Relaxed structures from a DFT study of SiH4 adsorbed on hydroxylated monoclinic HfO2(-111), with 2.3 terminal OH, 2.3 bridging OH and 2.3 H2O per nm²

They can include metastable forms and reference structures, such as a clean host or a free molecule. Learned potentials proposed many of the starting structures, and made any amorphous part.

A slab (H28Hf36O84Si), relaxed in r2SCAN+rVV10 with the first 54 atoms held:
149
Lattice="11.8704 0 0 -4.9449 11.0328 0 0 0 28" pbc="T T F"
H 5.781 0.335 5.001
H 0.175 4.016 5.002
H 6.436 7.677 5
H 2.74 1.61 5.149
H 3.403 8.965 5.148
O 3.085 2.509 5.249
H 2.27 3.106 5.204
H 9.008 5.277 5.155
O -2.521 6.178 5.25
H 8.532 6.772 5.204
O 3.746 9.864 5.249
H 2.93 10.46 5.204
O 6.57 0.337 5.549
O 0.965 4.016 5.55
O 7.226 7.679 5.548
H 7.351 2.435 5.778
H 1.745 6.111 5.779
H -3.86 9.795 5.774
O 7.866 3.129 6.224
O 2.26 6.805 6.224
O -3.345 10.486 6.223
O 10.631 0.476 6.784
O 5.026 4.154 6.785
O -0.58 7.831 6.784
O 4.208 0.469 6.934
O -1.397 4.146 6.936
O 4.867 7.824 6.936
Hf 9.511 2.274 7.338
Hf 3.906 5.952 7.338
Hf -1.699 9.63 7.337
Hf 3.778 2.548 7.42
Hf -1.828 6.225 7.42
Hf 4.438 9.903 7.42
O 8.237 0.675 7.487
O 2.632 4.353 7.487
O -2.974 8.031 7.483
Hf 6.253 0.118 7.598
O 1.75 1.951 7.561
Hf 0.649 3.796 7.598
O 8.016 5.628 7.565
Hf 6.913 7.473 7.598
O 2.41 9.307 7.561
Hf 0.501 0.396 7.899
Hf 6.766 4.074 7.9
Hf 1.161 7.751 7.899
O 5.815 2.093 8.199
O 0.21 5.771 8.199
O 6.476 9.449 8.198
O -0.583 2.231 8.48
O 5.682 5.909 8.48
O 0.077 9.586 8.479
O 8.479 3.11 8.806
O 2.873 6.789 8.806
O -2.731 10.466 8.805
O 3.739 2.848 9.461
O -1.867 6.524 9.459
O 4.398 10.202 9.459
O 6.619 0.163 9.84
O 1.013 3.839 9.84
O 7.279 7.515 9.838
O 0.205 0.294 10.022
O 6.471 3.969 10.022
O 0.864 7.646 10.021
Hf 5.461 1.995 10.361
Hf -0.143 5.671 10.36
Hf 6.122 9.349 10.359
O 4.206 0.415 10.604
Hf -0.266 2.295 10.628
O -1.399 4.091 10.605
Hf 6 5.969 10.617
O 4.866 7.768 10.607
Hf 0.396 9.647 10.616
O 9.647 1.683 10.818
Hf 8.512 3.485 10.812
O 4.04 5.36 10.811
Hf 2.903 7.16 10.81
O -1.564 9.038 10.812
Hf -2.702 10.842 10.808
Hf 8.393 0.1 11.037
Hf 2.787 3.78 11.041
Hf -2.817 7.456 11.037
O 1.77 1.807 11.396
O 8.036 5.48 11.398
O 2.432 9.156 11.393
O 7.235 1.941 11.576
O 1.626 5.613 11.575
O -3.978 9.294 11.568
O 4.517 2.931 11.943
O -1.092 6.599 11.941
O 5.173 10.28 11.937
O -0.251 2.651 12.646
O 6.015 6.311 12.632
O 0.414 9.999 12.626
O 3.23 7.215 12.943
O -2.376 10.898 12.937
O 8.842 3.551 12.957
O 2.434 3.678 13.192
O -3.175 7.358 13.18
O 3.087 11.023 13.181
Hf 1.481 1.699 13.523
Hf 7.744 5.381 13.524
Hf 2.142 9.054 13.52
Hf 7.599 1.959 13.798
Hf 1.991 5.642 13.809
O 0.896 7.495 13.842
Hf -3.616 9.322 13.796
O 0.238 0.135 13.859
O 5.61 1.412 13.897
O 6.511 3.814 13.888
O 0.002 5.09 13.937
O 6.268 8.764 13.897
Hf 4.475 3.222 13.976
Hf -1.132 6.912 13.97
Hf 5.13 10.576 13.969
Hf -1.274 3.501 14.136
Hf 4.993 7.177 14.098
Hf -0.611 10.857 14.091
O 9.64 1.6 14.456
O 4.037 5.293 14.486
O -1.574 8.98 14.474
O 3.226 1.623 14.632
O -2.388 5.333 14.641
O 3.881 8.977 14.635
O 0.412 2.629 15.194
O 6.654 6.346 15.197
O 1.043 10.005 15.193
H 7.167 7.06 15.618
H 1.559 10.714 15.621
H 0.92 3.315 15.66
O 7.273 1.624 15.838
O -3.943 9.042 15.843
O 1.679 5.439 15.862
O -0.419 6.988 16.146
H 11.133 0.459 16.249
H 5.955 2.593 16.21
O 5.161 3.208 16.168
H 0.389 6.384 16.197
H -0.064 7.887 16.208
H 6.622 9.989 16.198
O 5.821 10.601 16.155
H 5.529 4.095 16.284
H 8.07 1.565 16.373
H 2.476 5.443 16.4
H -3.149 9.04 16.385
H 10.06 3.396 16.488
H 7.88 4.42 16.824
Si 9.217 4.22 17.413
H -1.969 5.491 17.708
H 9.098 3.39 18.64

A slab (H28Hf36O84Si), relaxed in r2SCAN+rVV10 with the first 54 atoms held:
149
Lattice="11.8704 0 0 -4.9449 11.0328 0 0 0 28" pbc="T T F"
H 5.781 0.335 5.001
H 0.175 4.016 5.002
H 6.436 7.677 5
H 2.74 1.61 5.149
H 3.403 8.965 5.148
O 3.085 2.509 5.249
H 2.27 3.106 5.204
H 9.008 5.277 5.155
O -2.521 6.178 5.25
H 8.532 6.772 5.204
O 3.746 9.864 5.249
H 2.93 10.46 5.204
O 6.57 0.337 5.549
O 0.965 4.016 5.55
O 7.226 7.679 5.548
H 7.351 2.435 5.778
H 1.745 6.111 5.779
H -3.86 9.795 5.774
O 7.866 3.129 6.224
O 2.26 6.805 6.224
O -3.345 10.486 6.223
O 10.631 0.476 6.784
O 5.026 4.154 6.785
O -0.58 7.831 6.784
O 4.208 0.469 6.934
O -1.397 4.146 6.936
O 4.867 7.824 6.936
Hf 9.511 2.274 7.338
Hf 3.906 5.952 7.338
Hf -1.699 9.63 7.337
Hf 3.778 2.548 7.42
Hf -1.828 6.225 7.42
Hf 4.438 9.903 7.42
O 8.237 0.675 7.487
O 2.632 4.353 7.487
O -2.974 8.031 7.483
Hf 6.253 0.118 7.598
O 1.75 1.951 7.561
Hf 0.649 3.796 7.598
O 8.016 5.628 7.565
Hf 6.913 7.473 7.598
O 2.41 9.307 7.561
Hf 0.501 0.396 7.899
Hf 6.766 4.074 7.9
Hf 1.161 7.751 7.899
O 5.815 2.093 8.199
O 0.21 5.771 8.199
O 6.476 9.449 8.198
O -0.583 2.231 8.48
O 5.682 5.909 8.48
O 0.077 9.586 8.479
O 8.479 3.11 8.806
O 2.873 6.789 8.806
O -2.731 10.466 8.805
O 3.749 2.863 9.456
O -1.869 6.527 9.458
O 4.406 10.218 9.454
O 6.625 0.172 9.844
O 1.014 3.842 9.838
O 7.278 7.516 9.831
O 0.202 0.291 10.028
O 6.47 3.972 10.019
O 0.86 7.645 10.021
Hf 5.463 1.999 10.36
Hf -0.141 5.67 10.353
Hf 6.126 9.347 10.355
O 4.204 0.413 10.573
Hf -0.258 2.295 10.646
O -1.397 4.089 10.596
Hf 5.991 5.973 10.606
O 4.859 7.764 10.577
Hf 0.396 9.653 10.615
Hf 8.522 3.495 10.811
O 4.042 5.36 10.831
Hf 2.9 7.162 10.809
O -1.556 9.032 10.826
Hf -2.7 10.839 10.805
O 9.656 1.689 10.855
Hf 8.397 0.1 11.036
Hf 2.783 3.776 11.038
Hf -2.821 7.458 11.035
O 1.792 1.807 11.368
O 8.015 5.491 11.386
O 2.432 9.159 11.377
O 7.254 1.965 11.575
O 1.619 5.614 11.575
O -3.972 9.281 11.564
O 4.498 2.9 11.939
O -1.111 6.571 11.939
O 5.147 10.22 11.936
O 6.023 6.371 12.632
O 0.433 10.052 12.616
O -0.202 2.665 12.654
O 3.235 7.229 12.942
O -2.347 10.906 12.93
O 8.884 3.663 13.01
O 2.424 3.687 13.19
O -3.163 7.349 13.203
O 3.073 11.026 13.173
Hf 1.497 1.687 13.5
Hf 7.691 5.413 13.495
Hf 2.156 9.077 13.499
O 0.218 0.125 13.689
O 0.878 7.518 13.72
Hf 7.616 1.984 13.782
O 6.49 3.827 13.751
Hf 1.986 5.653 13.797
Hf -3.6 9.354 13.807
O 5.64 1.422 13.938
Hf -1.091 6.985 13.946
Hf 4.471 3.236 13.97
O -0.041 5.119 14.027
O 6.31 8.755 14.017
Hf 5.144 10.583 13.961
Hf 4.981 7.198 14.12
Hf -0.594 10.885 14.097
Hf -1.254 3.476 14.195
O 9.648 1.579 14.35
O 4.024 5.298 14.444
O -1.535 8.975 14.425
O 3.245 1.635 14.623
O 3.882 8.982 14.633
O 9.394 5.42 14.867
O 0.437 2.508 15.173
O 6.574 6.23 15.197
O 1.039 9.973 15.194
H 1.571 10.627 15.675
O 7.34 1.833 15.828
H 0.897 3.026 15.842
O -3.735 9.686 15.83
O 1.755 5.742 15.85
H 7.146 6.666 15.853
O 5.216 3.317 16.111
H 10.075 3.631 16.113
O -0.394 7.079 16.096
O 5.84 10.771 16.104
H 10.993 0.681 16.187
H 6.038 2.724 16.158
H 5.562 4.218 16.2
H 0.473 6.542 16.169
H -0.142 8.006 16.209
H 6.741 10.306 16.173
H 8.124 1.955 16.372
H 2.536 5.707 16.406
H -3.076 9.348 16.439
Si 9.257 5.135 16.574
H 8.633 6.523 16.818
H 8.099 4.272 16.94
H -1.558 5.189 17.612

A slab (H28Hf36O84Si), relaxed in r2SCAN+rVV10 with the first 54 atoms held:
149
Lattice="11.8704 0 0 -4.9449 11.0328 0 0 0 28" pbc="T T F"
H 5.781 0.335 5.001
H 0.175 4.016 5.002
H 6.436 7.677 5
H 2.74 1.61 5.149
H 3.403 8.965 5.148
O 3.085 2.509 5.249
H 2.27 3.106 5.204
H 9.008 5.277 5.155
O -2.521 6.178 5.25
H 8.532 6.772 5.204
O 3.746 9.864 5.249
H 2.93 10.46 5.204
O 6.57 0.337 5.549
O 0.965 4.016 5.55
O 7.226 7.679 5.548
H 7.351 2.435 5.778
H 1.745 6.111 5.779
H -3.86 9.795 5.774
O 7.866 3.129 6.224
O 2.26 6.805 6.224
O -3.345 10.486 6.223
O 10.631 0.476 6.784
O 5.026 4.154 6.785
O -0.58 7.831 6.784
O 4.208 0.469 6.934
O -1.397 4.146 6.936
O 4.867 7.824 6.936
Hf 9.511 2.274 7.338
Hf 3.906 5.952 7.338
Hf -1.699 9.63 7.337
Hf 3.778 2.548 7.42
Hf -1.828 6.225 7.42
Hf 4.438 9.903 7.42
O 8.237 0.675 7.487
O 2.632 4.353 7.487
O -2.974 8.031 7.483
Hf 6.253 0.118 7.598
O 1.75 1.951 7.561
Hf 0.649 3.796 7.598
O 8.016 5.628 7.565
Hf 6.913 7.473 7.598
O 2.41 9.307 7.561
Hf 0.501 0.396 7.899
Hf 6.766 4.074 7.9
Hf 1.161 7.751 7.899
O 5.815 2.093 8.199
O 0.21 5.771 8.199
O 6.476 9.449 8.198
O -0.583 2.231 8.48
O 5.682 5.909 8.48
O 0.077 9.586 8.479
O 8.479 3.11 8.806
O 2.873 6.789 8.806
O -2.731 10.466 8.805
O 3.739 2.848 9.461
O -1.867 6.524 9.459
O 4.398 10.202 9.459
O 6.619 0.163 9.84
O 1.013 3.839 9.84
O 7.279 7.515 9.838
O 0.205 0.294 10.022
O 6.471 3.969 10.022
O 0.864 7.646 10.021
Hf 5.461 1.995 10.361
Hf -0.142 5.671 10.36
Hf 6.122 9.349 10.359
O 4.205 0.415 10.604
Hf -0.266 2.295 10.628
O -1.399 4.091 10.605
Hf 6 5.969 10.617
O 4.866 7.768 10.607
Hf 0.396 9.647 10.616
O 9.647 1.683 10.818
Hf 8.513 3.485 10.812
O 4.041 5.36 10.811
Hf 2.903 7.16 10.81
O -1.564 9.038 10.813
Hf -2.702 10.842 10.808
Hf 8.393 0.1 11.037
Hf 2.787 3.78 11.041
Hf -2.817 7.456 11.037
O 1.769 1.808 11.396
O 8.036 5.481 11.398
O 2.432 9.157 11.393
O 7.235 1.941 11.576
O 1.626 5.613 11.575
O -3.978 9.294 11.569
O 4.517 2.931 11.943
O -1.092 6.599 11.941
O 5.173 10.28 11.937
O -0.25 2.651 12.646
O 6.015 6.311 12.632
O 0.414 9.999 12.626
O 3.23 7.215 12.943
O -2.376 10.898 12.937
O 8.842 3.551 12.957
O 2.434 3.678 13.192
O -3.175 7.358 13.181
O 3.087 11.024 13.181
Hf 1.481 1.699 13.523
Hf 7.745 5.381 13.524
Hf 2.142 9.055 13.52
Hf 7.599 1.96 13.798
Hf 1.991 5.643 13.809
O 0.896 7.495 13.841
Hf -3.616 9.322 13.797
O 0.238 0.136 13.859
O 5.61 1.413 13.896
O 6.511 3.814 13.888
O 0.003 5.09 13.938
O 6.269 8.764 13.898
Hf 4.474 3.223 13.976
Hf -1.132 6.912 13.97
Hf 5.13 10.576 13.969
Hf -1.274 3.502 14.136
Hf 4.993 7.177 14.098
Hf -0.611 10.857 14.091
O 9.639 1.601 14.458
O 4.038 5.293 14.485
O -1.574 8.98 14.474
O 3.226 1.624 14.632
O -2.388 5.333 14.64
O 3.882 8.977 14.635
O 0.412 2.629 15.195
O 6.654 6.346 15.197
O 1.043 10.006 15.193
H 7.167 7.059 15.62
H 1.558 10.716 15.62
H 0.92 3.314 15.66
O 7.271 1.624 15.838
O -3.943 9.046 15.844
O 1.681 5.443 15.862
O -0.419 6.989 16.146
H 11.128 0.461 16.25
H 5.955 2.592 16.209
O 5.161 3.207 16.167
H 0.39 6.386 16.197
H -0.064 7.888 16.209
H 6.623 9.992 16.198
O 5.821 10.601 16.155
H 5.529 4.094 16.283
H 8.068 1.567 16.373
H 2.479 5.448 16.399
H -3.149 9.041 16.386
H 10.084 3.411 16.499
H 7.89 4.407 16.827
Si 9.228 4.223 17.421
H -1.976 5.503 17.72
H 9.113 3.391 18.646
